Relaxed point defects in MgCd2O3 (Immm)

Each is one defect in a periodic cell, named by the atoms that it adds and removes. Nearby atoms may have rearranged, and its site needn't be the most stable one. Unless it was free, the lattice is the bulk crystal's, which may come from another functional.

Mg in place of one O atom (Cd18Mg10O26, charge +3, atomic moments summing to 0.6 μB), loosely relaxed in r2SCAN:
54
Lattice="-9.5635 0 0 -4.7817 -4.8753 -6.8882 -4.7817 -4.8753 6.8882" pbc="T T T"
Mg -11.151 -4.86 -6.826
O -7.889 -4.843 -4.794
Cd -12.801 -6.501 -4.55
O -11.198 -4.868 -4.557
Cd -12.779 -3.282 -4.519
O -4.978 -4.886 -4.14
Mg -7.363 -4.495 -2.983
O -9.869 -6.486 -2.454
Mg -11.344 -5.03 -2.451
O -9.113 -3.537 -2.362
Cd -8.014 -8.068 -2.295
Cd -11.087 -1.718 -2.297
Cd -14.332 -8.09 -2.214
O -12.92 -6.326 -2.224
O -12.592 -3.447 -2.23
O -6.147 -3.257 -2.203
Cd -4.713 -1.592 -2.195
Mg -4.657 -4.73 -2.109
O -7.172 -5.996 -1.848
Mg -8.972 -5.196 -1.409
O -10.707 -4.972 -0.336
O -11.139 -8.398 -0.043
O -14.375 -8.261 0.027
Cd -12.684 -6.492 0.019
O -14.301 -4.859 0.034
Cd -12.675 -3.241 0.024
Cd -6.392 -3.212 0.041
O -1.531 -1.476 -0.019
Mg -3.171 -0.009 0.009
O -17.596 -8.398 0.051
Cd -15.923 -6.524 0.111
Cd -9.516 -3.103 0.109
O -7.994 -1.419 0.053
O -4.777 -1.429 0.059
Cd -9.573 -6.833 0.237
Cd -11.067 -7.978 2.183
O -6.447 -3.501 2.241
Cd -14.346 -8.103 2.291
O -12.632 -6.29 2.278
O -6.387 -6.334 2.328
Mg -14.32 -4.874 2.293
O -12.645 -3.435 2.272
Cd -11.138 -1.692 2.27
Cd -4.766 -1.644 2.264
O -9.501 -6.25 2.397
O -9.543 -3.441 2.37
Mg -11.101 -4.84 2.525
Mg -7.952 -4.88 2.572
O -14.316 -4.922 4.525
Cd -12.66 -6.468 4.614
O -11.145 -4.776 4.646
Cd -6.422 -3.3 4.558
O -7.942 -4.896 4.659
Mg -14.348 -4.931 6.646

Cd in place of one O atom (Cd19Mg9O26, charge +2), loosely relaxed in r2SCAN:
54
Lattice="-9.5635 0 0 -4.7817 -4.8753 -6.8882 -4.7817 -4.8753 6.8882" pbc="T T T"
O -7.984 -4.87 -4.74
Cd -12.748 -6.502 -4.569
O -11.133 -4.88 -4.553
O -4.807 -4.876 -4.61
Cd -12.746 -3.253 -4.582
Mg -7.908 -4.876 -2.798
Cd -14.353 -8.094 -2.31
Cd -11.162 -8.104 -2.324
O -12.732 -6.322 -2.267
O -9.461 -6.268 -2.251
O -6.397 -6.275 -2.318
Mg -11.119 -4.874 -2.271
Mg -4.782 -4.876 -2.295
O -9.468 -3.462 -2.265
O -6.403 -3.46 -2.323
O -12.735 -3.435 -2.288
Cd -11.16 -1.652 -2.316
Cd -4.792 -1.66 -2.305
Cd -7.969 -1.634 -2.305
Cd -8.151 -4.877 -0.317
O -11.232 -8.369 -0.038
O -17.549 -8.324 -0.009
O -14.359 -8.335 -0.024
Cd -9.763 -6.799 0.049
Cd -15.821 -6.674 0.013
Cd -12.763 -6.493 -0.003
O -11.058 -4.873 -0.026
O -4.823 -4.876 -0.008
Cd -3.2 -3.255 -0.02
Cd -6.259 -3.076 0.011
Cd -9.761 -2.953 0.047
O -7.988 -1.425 0.012
O -4.794 -1.416 -0.006
O -1.665 -1.381 -0.015
Cd -14.366 -8.081 2.29
Cd -11.154 -8.086 2.279
O -12.743 -6.319 2.27
O -9.532 -6.31 2.288
O -6.395 -6.314 2.288
Mg -11.137 -4.873 2.3
Mg -4.785 -4.875 2.286
O -9.529 -3.455 2.286
O -6.391 -3.451 2.284
O -12.74 -3.425 2.251
Cd -11.155 -1.664 2.287
Cd -4.799 -1.668 2.297
Mg -7.971 -4.876 2.572
O -11.155 -4.874 4.567
O -7.984 -4.882 4.611
O -4.796 -4.873 4.577
Cd -3.185 -3.235 4.571
Mg -11.168 -4.875 6.867
Mg -8.009 -4.876 6.87
Mg -4.797 -4.876 6.865

Cd in place of one O atom (Cd19Mg9O26, charge +4), loosely relaxed in r2SCAN:
54
Lattice="-9.5635 0 0 -4.7817 -4.8753 -6.8882 -4.7817 -4.8753 6.8882" pbc="T T T"
O -7.98 -4.873 -4.82
Cd -12.737 -3.28 -4.554
Cd -12.735 -6.476 -4.543
O -11.097 -4.876 -4.459
O -4.83 -4.875 -4.541
Mg -7.848 -4.873 -2.938
Cd -14.356 -8.094 -2.302
O -6.437 -6.258 -2.252
Mg -14.337 -4.877 -2.263
Mg -11.107 -4.876 -2.261
O -6.433 -3.487 -2.269
O -12.701 -3.437 -2.262
Cd -4.798 -1.663 -2.289
Cd -11.172 -1.65 -2.31
O -12.706 -6.331 -2.241
O -9.364 -6.239 -2.187
O -9.376 -3.506 -2.199
Cd -8.299 -4.871 -0.61
O -11.231 -8.367 -0.045
O -17.554 -8.322 0.001
O -14.391 -8.316 -0.032
Cd -15.856 -6.655 0.031
Cd -12.764 -6.497 0
O -10.94 -4.876 -0.006
O -4.858 -4.874 -0.018
Cd -3.198 -3.251 -0.02
Cd -6.295 -3.094 0.017
O -7.988 -1.426 0.034
O -4.829 -1.434 -0.016
O -1.664 -1.38 -0.023
Cd -9.739 -6.835 0.115
Cd -9.752 -2.903 0.101
O -6.424 -3.459 2.24
O -12.739 -3.409 2.232
Cd -14.367 -8.072 2.271
Cd -11.153 -8.071 2.279
O -12.752 -6.33 2.26
O -9.515 -6.303 2.299
O -6.429 -6.299 2.258
Mg -11.132 -4.876 2.31
Mg -4.789 -4.876 2.283
O -9.497 -3.458 2.273
Cd -11.15 -1.676 2.284
Cd -4.8 -1.675 2.273
Mg -7.976 -4.879 2.611
O -11.164 -4.871 4.535
O -4.817 -4.876 4.534
Cd -12.753 -6.493 4.579
O -7.995 -4.879 4.631
Cd -3.19 -3.253 4.565
Cd -6.391 -3.233 4.563
Mg -11.158 -4.874 6.841
Mg -8.019 -4.879 6.849
Mg -4.822 -4.876 6.852

Cd in place of one O atom (Cd19Mg9O26, charge +3, atomic moments summing to 0.8 μB), loosely relaxed in r2SCAN:
54
Lattice="-9.5635 0 0 -4.7817 -4.8753 -6.8882 -4.7817 -4.8753 6.8882" pbc="T T T"
O -7.981 -4.871 -4.797
Cd -12.741 -6.487 -4.555
O -4.819 -4.877 -4.572
Cd -12.741 -3.269 -4.569
O -11.112 -4.878 -4.488
Mg -7.884 -4.875 -2.895
Cd -14.352 -8.094 -2.306
O -12.725 -6.328 -2.254
O -6.425 -6.264 -2.283
Mg -11.114 -4.875 -2.266
Mg -4.781 -4.876 -2.279
O -6.427 -3.477 -2.297
O -12.722 -3.433 -2.274
Cd -11.163 -1.651 -2.311
Cd -4.794 -1.662 -2.296
O -9.405 -6.245 -2.206
O -9.411 -3.494 -2.218
Cd -8.203 -4.885 -0.519
O -11.225 -8.365 -0.043
O -17.549 -8.323 -0.002
O -14.376 -8.324 -0.028
Cd -15.839 -6.668 0.031
Cd -12.766 -6.497 0
O -11.019 -4.874 -0.011
O -4.847 -4.874 -0.013
Cd -3.202 -3.252 -0.016
Cd -6.272 -3.079 0.023
O -7.985 -1.428 0.026
O -4.808 -1.424 -0.01
O -1.662 -1.378 -0.02
Cd -9.752 -6.809 0.087
Cd -9.761 -2.934 0.081
O -12.743 -3.415 2.247
Cd -14.368 -8.076 2.282
Cd -11.151 -8.077 2.275
O -12.75 -6.326 2.269
O -9.525 -6.308 2.293
O -6.41 -6.31 2.278
Mg -11.137 -4.875 2.307
Mg -4.788 -4.876 2.294
O -9.515 -3.456 2.277
O -6.405 -3.452 2.267
Cd -11.151 -1.671 2.285
Cd -4.8 -1.672 2.288
Mg -7.973 -4.879 2.576
Cd -12.751 -6.5 4.584
O -11.158 -4.872 4.552
O -7.988 -4.882 4.614
O -4.802 -4.874 4.558
Cd -6.385 -3.231 4.566
Cd -3.187 -3.242 4.572
Mg -11.16 -4.875 6.842
Mg -8.015 -4.873 6.853
Mg -4.809 -4.875 6.86

One O vacancy (Cd48Mg24O71, charge +2), relaxed in r2SCAN:
143
Lattice="9.5635 0 -9.1842 9.5635 0 9.1842 0 -9.7505 -9.1842" pbc="T T T"
O 9.56 -9.741 -16.077
O 7.974 -8.309 -13.776
O 11.158 -8.305 -13.764
Cd 9.547 -6.544 -13.751
O 3.192 -9.742 -11.476
Cd 4.789 -8.109 -11.489
Cd 7.966 -8.104 -11.475
Cd 11.157 -8.107 -11.469
Cd 14.349 -8.104 -11.475
O 6.347 -6.31 -11.475
O 9.554 -6.314 -11.469
O 12.762 -6.313 -11.469
Mg 7.963 -4.876 -11.463
Mg 11.157 -4.875 -11.467
O 9.553 -3.437 -11.469
Mg 9.553 -9.745 -9.185
Mg 12.762 -9.745 -9.185
O 11.157 -8.35 -9.185
O 4.778 -8.304 -9.185
O 7.964 -8.32 -9.185
O 14.35 -8.319 -9.185
O 17.537 -8.303 -9.184
O 1.594 -8.244 -9.184
Cd 3.214 -6.577 -9.185
Cd 6.377 -6.525 -9.185
Cd 9.564 -6.526 -9.185
Cd 12.752 -6.525 -9.184
Cd 15.937 -6.525 -9.184
O 7.949 -4.876 -9.185
O 11.157 -4.876 -9.185
Cd 9.563 -3.225 -9.185
O 3.191 -9.741 -6.893
Cd 1.594 -8.115 -6.871
Cd 4.789 -8.109 -6.881
Cd 7.966 -8.104 -6.895
Cd 11.158 -8.106 -6.901
Cd 14.35 -8.104 -6.895
Cd 17.526 -8.108 -6.881
O 3.126 -6.277 -6.931
O 6.347 -6.309 -6.895
O 9.553 -6.314 -6.901
O 12.762 -6.314 -6.901
O 15.969 -6.309 -6.895
Mg 4.763 -4.875 -6.887
Mg 7.963 -4.876 -6.907
Mg 11.158 -4.876 -6.902
Mg 14.354 -4.875 -6.906
O 6.347 -3.442 -6.895
O 9.553 -3.438 -6.901
O 12.762 -3.437 -6.9
Cd 7.966 -1.646 -6.895
Cd 11.158 -1.645 -6.901
O 4.777 -8.309 -4.591
O 7.974 -8.31 -4.594
O 11.158 -8.305 -4.605
O 14.341 -8.31 -4.594
Cd 3.205 -6.544 -4.567
Cd 6.376 -6.514 -4.592
Cd 9.547 -6.544 -4.618
Cd 12.769 -6.544 -4.618
Cd 15.94 -6.514 -4.593
O 4.763 -4.876 -4.615
O 7.989 -4.876 -4.569
O 11.158 -4.876 -4.637
O 14.327 -4.876 -4.57
O 17.553 -4.875 -4.616
Cd 3.205 -3.207 -4.568
Cd 6.376 -3.237 -4.593
Cd 9.546 -3.207 -4.618
Cd 12.769 -3.207 -4.618
Cd 15.94 -3.237 -4.592
O 4.778 -1.441 -4.591
O 7.974 -1.442 -4.595
O 11.157 -1.446 -4.605
O 14.341 -1.442 -4.594
Mg 6.376 0 -4.593
Mg 9.563 0 -4.593
Mg 12.752 0 -4.593
O 1.594 -4.875 -4.549
Mg 11.157 -4.876 -2.601
O 9.56 -9.742 -2.292
Cd 7.962 -8.109 -2.304
Cd 11.158 -8.115 -2.315
O 6.405 -6.309 -2.29
O 9.627 -6.278 -2.254
O 12.689 -6.278 -2.254
Mg 4.79 -4.875 -2.279
Mg 7.99 -4.876 -2.297
Mg 14.326 -4.876 -2.298
O 9.627 -3.474 -2.254
O 12.688 -3.474 -2.253
O 3.198 -3.437 -2.285
O 6.405 -3.442 -2.29
O 15.91 -3.442 -2.29
Cd 1.594 -1.645 -2.284
Cd 4.786 -1.647 -2.29
Cd 7.963 -1.643 -2.304
Cd 11.158 -1.636 -2.315
Cd 14.352 -1.643 -2.304
Cd 17.529 -1.647 -2.29
O 6.376 -0.001 -2.304
O 9.56 -0.01 -2.293
O 12.755 -0.009 -2.292
O 15.939 0 -2.303
Cd 9.539 -6.577 -0.001
O 4.803 -4.875 -0.001
O 8.054 -4.876 -0.002
O 14.262 -4.876 -0.001
Cd 3.188 -3.226 -0.001
Cd 6.374 -3.226 0
Cd 9.539 -3.175 -0.001
Cd 12.777 -3.174 0
Cd 15.941 -3.227 -0.001
O 11.157 -1.508 -0.001
O 1.595 -1.401 0
O 4.787 -1.432 0
O 7.974 -1.447 -0.001
O 14.342 -1.447 -0.001
O 17.528 -1.431 0
Mg 3.198 -0.006 0
Mg 6.376 -0.001 0
Mg 15.939 0 -0.001
Mg 19.116 -0.006 -0.001
O 9.628 -6.277 2.252
Mg 7.99 -4.875 2.297
O 9.627 -3.473 2.253
O 12.689 -3.473 2.253
O 6.406 -3.442 2.29
Cd 4.786 -1.647 2.29
Cd 7.962 -1.642 2.303
Cd 11.158 -1.636 2.313
Cd 14.353 -1.642 2.304
O 6.375 0 2.303
O 9.56 -0.009 2.291
O 12.755 -0.009 2.29
O 15.939 0 2.302
Mg 11.159 -4.875 2.6
Cd 9.547 -3.207 4.617
O 7.974 -1.442 4.593
O 11.157 -1.446 4.604
Mg 6.376 -0.001 4.592
Mg 9.563 0 4.592
Mg 12.752 0 4.591

One Mg vacancy (Cd48Mg23O72, charge -2), relaxed in r2SCAN:
143
Lattice="9.5635 0 -9.1842 9.5635 0 9.1842 0 -9.7505 -9.1842" pbc="T T T"
O 7.942 -8.293 -13.754
O 11.183 -8.293 -13.754
Cd 9.563 -6.535 -13.788
Cd 4.768 -8.097 -11.471
Cd 7.962 -8.094 -11.474
Cd 11.163 -8.095 -11.474
Cd 14.357 -8.097 -11.471
O 6.376 -6.304 -11.478
O 9.563 -6.306 -11.486
O 12.749 -6.304 -11.478
Mg 7.97 -4.857 -11.472
Mg 11.156 -4.857 -11.472
O 9.563 -3.432 -11.472
O 4.86 -8.323 -9.183
O 7.993 -8.319 -9.183
O 11.133 -8.319 -9.183
O 14.266 -8.323 -9.183
O 1.799 -8.185 -9.183
O 17.326 -8.184 -9.183
Cd 3.228 -6.489 -9.185
Cd 6.388 -6.522 -9.184
Cd 9.562 -6.502 -9.185
Cd 12.738 -6.522 -9.184
Cd 15.898 -6.489 -9.185
O 4.781 -4.875 -9.184
O 7.983 -4.876 -9.183
O 11.143 -4.876 -9.184
Cd 9.563 -3.128 -9.183
Cd 1.551 -8.157 -6.936
Cd 17.575 -8.157 -6.935
Cd 4.769 -8.097 -6.894
Cd 7.962 -8.095 -6.892
Cd 11.163 -8.095 -6.892
Cd 14.356 -8.097 -6.894
O 3.198 -6.304 -6.864
O 6.376 -6.304 -6.89
O 9.563 -6.306 -6.884
O 12.749 -6.304 -6.891
O 15.928 -6.304 -6.864
Mg 4.781 -4.875 -6.854
Mg 7.97 -4.857 -6.896
Mg 11.156 -4.857 -6.896
Mg 14.344 -4.875 -6.854
O 6.365 -3.447 -6.862
O 9.563 -3.431 -6.895
O 12.761 -3.447 -6.862
Cd 8.011 -1.593 -6.937
Cd 11.115 -1.594 -6.937
O 9.563 0 -6.55
O 4.781 -8.318 -4.591
O 7.942 -8.293 -4.612
O 11.183 -8.293 -4.612
O 14.344 -8.318 -4.591
Cd 3.179 -6.527 -4.595
Cd 6.383 -6.526 -4.59
Cd 9.563 -6.535 -4.581
Cd 12.743 -6.526 -4.59
Cd 15.946 -6.527 -4.595
O 1.581 -4.875 -4.591
O 4.781 -4.875 -4.591
O 7.981 -4.875 -4.592
O 11.145 -4.875 -4.592
O 14.345 -4.875 -4.592
O 17.544 -4.875 -4.592
Cd 3.179 -3.224 -4.588
Cd 6.383 -3.224 -4.594
Cd 9.563 -3.215 -4.603
Cd 12.743 -3.224 -4.593
Cd 15.947 -3.224 -4.588
O 7.942 -1.457 -4.571
O 11.184 -1.457 -4.571
O 4.781 -1.433 -4.592
O 14.344 -1.433 -4.592
Mg 6.375 0 -4.595
Mg 12.75 0 -4.595
Mg 9.563 0 -4.54
O 6.364 -6.304 -2.321
O 9.563 -6.319 -2.289
O 12.761 -6.304 -2.321
Mg 4.781 -4.875 -2.329
Mg 7.97 -4.894 -2.288
Mg 11.156 -4.894 -2.288
Mg 14.344 -4.875 -2.329
O 3.198 -3.447 -2.319
O 6.377 -3.446 -2.293
O 9.563 -3.445 -2.3
O 12.749 -3.446 -2.293
O 15.928 -3.447 -2.319
Cd 4.769 -1.654 -2.289
Cd 7.962 -1.656 -2.291
Cd 11.163 -1.656 -2.291
Cd 14.357 -1.654 -2.289
O 3.194 0 -2.316
O 6.376 0 -2.301
O 9.563 0 -2.307
O 12.75 0 -2.3
O 15.931 0 -2.315
Cd 8.01 -8.156 -2.246
Cd 11.114 -8.157 -2.245
Cd 1.551 -1.594 -2.247
Cd 17.575 -1.594 -2.247
Cd 9.563 -6.623 0
O 4.781 -4.875 0.001
O 7.983 -4.874 0.001
O 11.143 -4.874 0
Cd 3.228 -3.261 0.001
Cd 15.898 -3.262 0.001
Cd 6.388 -3.229 0.001
Cd 9.563 -3.249 0.002
Cd 12.737 -3.229 0.001
O 1.8 -1.566 0
O 17.326 -1.566 0
O 4.859 -1.427 0
O 7.993 -1.431 0
O 11.133 -1.431 0
O 14.266 -1.428 0
Mg 3.185 0 0.001
Mg 6.39 0 0
Mg 9.563 0 0.001
Mg 12.736 0 0.001
Mg 15.941 0 0.001
O 9.563 -6.319 2.288
Mg 7.97 -4.894 2.289
Mg 11.156 -4.894 2.289
O 6.377 -3.446 2.295
O 9.563 -3.445 2.303
O 12.749 -3.446 2.295
Cd 4.769 -1.654 2.288
Cd 7.962 -1.656 2.291
Cd 11.163 -1.656 2.291
Cd 14.357 -1.654 2.288
O 3.194 0 2.316
O 6.376 0 2.302
O 9.563 0 2.309
O 12.749 0 2.302
O 15.931 0 2.316
Mg 9.563 0 4.541
Cd 9.563 -3.215 4.605
O 7.942 -1.457 4.571
O 11.184 -1.457 4.571
Mg 6.375 0 4.596
Mg 12.75 0 4.596
O 9.562 0 6.551

One Cd vacancy (Cd47Mg24O72, charge -2), relaxed in r2SCAN:
143
Lattice="9.5635 0 -9.1842 9.5635 0 9.1842 0 -9.7505 -9.1842" pbc="T T T"
Mg 6.384 -9.738 -13.818
Mg 9.562 -9.741 -13.807
Mg 12.742 -9.738 -13.817
O 7.966 -8.314 -13.797
O 11.159 -8.314 -13.797
Cd 9.563 -6.496 -13.775
O 3.181 -9.746 -11.525
O 6.376 -9.748 -11.472
O 12.749 -9.748 -11.472
O 15.944 -9.746 -11.525
Cd 4.763 -8.099 -11.477
Cd 7.964 -8.104 -11.493
Cd 11.161 -8.104 -11.493
Cd 14.362 -8.099 -11.477
O 6.351 -6.325 -11.475
O 9.562 -6.333 -11.464
O 12.774 -6.326 -11.474
Mg 7.96 -4.877 -11.479
Mg 11.166 -4.877 -11.479
O 9.562 -3.425 -11.459
Mg 6.384 -9.741 -9.184
Mg 9.562 -9.748 -9.184
Mg 12.741 -9.741 -9.184
O 1.69 -8.422 -9.184
O 17.436 -8.422 -9.184
O 4.791 -8.327 -9.184
O 7.97 -8.314 -9.184
O 11.155 -8.314 -9.184
O 14.334 -8.327 -9.184
Cd 6.351 -6.533 -9.184
Cd 9.562 -6.529 -9.184
Cd 12.774 -6.533 -9.184
O 4.756 -4.903 -9.184
O 7.96 -4.892 -9.184
O 11.165 -4.892 -9.184
O 14.37 -4.904 -9.184
Cd 9.563 -3.236 -9.184
Cd 1.533 -8.051 -6.961
Cd 17.593 -8.051 -6.961
O 6.376 -9.748 -6.896
O 12.749 -9.748 -6.896
Cd 4.763 -8.099 -6.89
Cd 7.964 -8.103 -6.874
Cd 11.161 -8.104 -6.874
Cd 14.362 -8.1 -6.891
O 3.167 -6.296 -6.893
O 6.351 -6.325 -6.893
O 9.563 -6.333 -6.903
O 12.774 -6.326 -6.893
O 15.957 -6.296 -6.892
Mg 4.758 -4.882 -6.902
Mg 7.96 -4.877 -6.889
Mg 11.165 -4.878 -6.889
Mg 14.367 -4.882 -6.901
O 6.345 -3.434 -6.902
O 9.563 -3.425 -6.91
O 12.78 -3.434 -6.902
Cd 7.967 -1.645 -6.895
Cd 11.159 -1.645 -6.894
O 9.563 -0.008 -6.892
O 3.181 -9.745 -6.842
O 15.944 -9.746 -6.843
O 7.958 -4.862 -4.764
O 11.167 -4.862 -4.763
Mg 9.562 -9.74 -4.56
O 4.781 -8.303 -4.591
O 7.966 -8.314 -4.571
O 11.158 -8.314 -4.571
O 14.344 -8.303 -4.592
Cd 3.166 -6.517 -4.604
Cd 6.395 -6.517 -4.579
Cd 9.562 -6.496 -4.593
Cd 12.73 -6.517 -4.579
Cd 15.959 -6.517 -4.605
O 4.781 -4.887 -4.591
O 14.344 -4.887 -4.592
Cd 9.562 -3.252 -4.586
Cd 3.181 -3.24 -4.593
Cd 6.381 -3.24 -4.59
Cd 12.744 -3.24 -4.59
Cd 15.944 -3.24 -4.593
O 4.781 -1.437 -4.592
O 7.976 -1.44 -4.595
O 11.149 -1.44 -4.595
O 14.344 -1.437 -4.592
Mg 6.384 -9.738 -4.55
Mg 12.742 -9.738 -4.55
O 1.604 -4.862 -4.42
O 17.522 -4.862 -4.421
O 9.562 -6.286 -2.375
O 6.395 -6.296 -2.291
O 12.731 -6.296 -2.291
Mg 4.804 -4.882 -2.282
Mg 14.321 -4.882 -2.282
O 3.217 -3.435 -2.282
O 6.387 -3.437 -2.309
O 9.562 -3.448 -2.298
O 12.739 -3.436 -2.309
O 15.908 -3.435 -2.282
Cd 7.968 -1.652 -2.301
Cd 11.156 -1.652 -2.301
Cd 1.595 -1.646 -2.29
Cd 4.784 -1.643 -2.307
Cd 14.34 -1.643 -2.307
Cd 17.53 -1.646 -2.29
O 9.562 -0.001 -2.3
Cd 8.029 -8.051 -2.222
Cd 11.096 -8.051 -2.222
Mg 8.023 -4.913 -2.099
Mg 11.102 -4.913 -2.099
Mg 9.563 -9.691 0.001
Cd 6.489 -6.546 0
Cd 12.636 -6.545 -0.001
O 7.925 -4.791 0.001
O 11.2 -4.791 0
Cd 3.194 -3.252 0.001
Cd 15.931 -3.252 0
Cd 6.35 -3.203 0
Cd 9.562 -3.242 0.001
Cd 12.774 -3.203 0.001
O 1.609 -1.474 0
O 17.516 -1.473 0
O 4.787 -1.43 0
O 7.977 -1.42 0.001
O 11.148 -1.42 0.001
O 14.338 -1.43 0
Mg 3.2 -0.018 0
Mg 15.925 -0.018 0
Mg 8.024 -4.912 2.101
Mg 11.101 -4.912 2.1
O 6.385 -3.436 2.309
O 9.563 -3.447 2.299
O 12.74 -3.436 2.309
Cd 7.969 -1.652 2.301
Cd 11.156 -1.652 2.301
Cd 4.784 -1.643 2.307
Cd 14.341 -1.643 2.307
O 9.562 -0.001 2.301
O 9.563 -6.287 2.375
Cd 9.563 -3.252 4.587
O 7.976 -1.439 4.596
O 11.149 -1.439 4.596
O 9.563 -0.008 6.892
